Relaxed structures: β-Al1.5In0.25Ga0.25O3/β-AlIn0.5Ga0.5O3 on β-Al0.75Ga1.25O3(010)

Each layer is strained to the substrate's lattice, and an alloy is one ordered cell. In a superlattice, the layers' middles were held while the interfaces relaxed.

A superlattice of the two layers (Al35Ga10In11O84), relaxed in r2SCAN:
140
Lattice="5.738 0 0 -2.9034 11.7321 0 0 0 21.4152" pbc="T T T"
In -0.105 7.808 0.034
O 2.845 6.126 0.073
O 4.258 0.064 1.482
Al 1.28 1.687 1.479
O 1.429 3.646 1.479
O 4.285 3.813 1.469
Ga 0.02 4.824 1.494
Al 1.511 9.972 1.482
O -1.454 11.585 1.491
Al 2.855 7.082 1.577
O 1.357 8.039 1.613
O -1.34 7.876 1.704
Al 4.273 0.962 2.997
O 0.135 1.717 2.991
O 2.68 1.81 3.005
In 2.911 3.981 2.99
O 0.088 5.943 2.953
O 2.808 6.117 3.042
O 0.092 9.751 3.007
O 2.652 9.9 2.997
Al -1.481 10.646 2.985
Al -0.056 7.851 3.053
O 4.227 0.008 4.488
Al 1.282 1.692 4.488
O 1.414 3.694 4.488
O 4.31 3.879 4.488
Ga 0.03 4.922 4.488
Al 2.887 7.128 4.488
O -1.237 7.845 4.488
O 1.305 7.999 4.488
Al 1.47 9.903 4.488
O -1.452 11.562 4.488
Al 4.262 0.953 5.984
O 0.129 1.699 5.984
O 2.678 1.822 5.984
In 2.909 4.023 5.984
O 0.103 5.97 5.984
O 2.845 6.179 5.984
Al -0.065 7.835 5.984
O 0.084 9.728 5.984
O 2.654 9.849 5.984
Al -1.491 10.632 5.984
O 4.232 0.028 7.488
Al 1.283 1.693 7.482
O 1.416 3.696 7.488
O 4.314 3.891 7.486
Ga 0.037 4.931 7.499
Al 2.888 7.114 7.473
O -1.235 7.827 7.457
O 1.309 8.002 7.486
Al 1.474 9.928 7.496
O -1.451 11.569 7.48
O 2.811 6.124 8.941
Al -0.058 7.857 8.92
Al 4.278 0.967 8.993
O 0.142 1.716 8.994
O 2.685 1.814 8.981
In 2.916 3.984 8.99
O 0.093 5.949 9.035
O 0.087 9.757 8.965
O 2.651 9.92 8.989
Al -1.48 10.663 8.996
O -1.333 7.875 10.285
Al 2.857 7.085 10.416
O 1.361 8.05 10.382
O 4.259 0.068 10.514
Al 1.283 1.693 10.514
O 1.432 3.65 10.511
O 4.281 3.828 10.522
Ga 0.022 4.831 10.5
Al 1.519 9.976 10.518
O -1.45 11.589 10.503
O 2.844 6.137 11.934
Al 4.279 0.969 12.049
O 2.682 1.797 12.035
In 2.894 3.969 12.043
In -0.104 7.811 11.973
O 0.141 9.926 12.023
O 2.68 9.943 12.046
O 0.152 1.711 12.053
O 0.116 5.724 12.102
Al -1.469 10.738 12.053
O 4.281 0.108 13.6
Al 1.275 1.684 13.597
O 1.453 3.603 13.605
O 4.236 3.769 13.594
Ga 0.005 4.717 13.621
Ga 2.821 7.013 13.573
O -1.407 7.969 13.582
O 1.366 8.118 13.588
Al 1.56 10.024 13.614
O -1.452 11.602 13.597
Al 4.291 0.967 15.162
O 0.157 1.723 15.162
O 2.682 1.766 15.162
In 2.908 3.896 15.162
O 0.055 5.706 15.162
O 2.78 6.026 15.162
In -0.073 7.836 15.162
O 0.153 9.966 15.162
O 2.678 10.009 15.162
Al -1.457 10.766 15.162
O 4.289 0.126 16.725
Al 1.268 1.682 16.725
O 1.45 3.602 16.725
O 4.249 3.761 16.725
Ga 0.009 4.727 16.725
Ga 2.826 7.005 16.725
O -1.414 7.971 16.725
O 1.384 8.13 16.725
Al 1.566 10.05 16.725
O -1.454 11.606 16.725
Al 4.289 0.967 18.282
O 0.153 1.724 18.28
O 2.679 1.765 18.282
In 2.903 3.906 18.272
O 0.058 5.712 18.264
O 2.789 6.038 18.305
In -0.081 7.828 18.293
O 0.157 9.959 18.274
O 2.681 9.994 18.273
Al -1.455 10.748 18.273
O 4.281 0.1 19.831
Al 1.282 1.679 19.828
O 1.452 3.603 19.821
O 4.241 3.757 19.826
Ga 0.004 4.71 19.801
O 1.361 8.118 19.848
Al 1.556 10.02 19.818
O -1.453 11.595 19.828
Ga 2.821 7.026 19.873
O -1.419 7.998 19.858
O 0.111 5.724 21.312
Al 4.279 0.971 21.371
O 0.15 1.711 21.363
O 2.68 1.793 21.379
In 2.896 3.964 21.371
O 0.142 9.923 21.396
O 2.678 9.933 21.377
Al -1.471 10.726 21.364
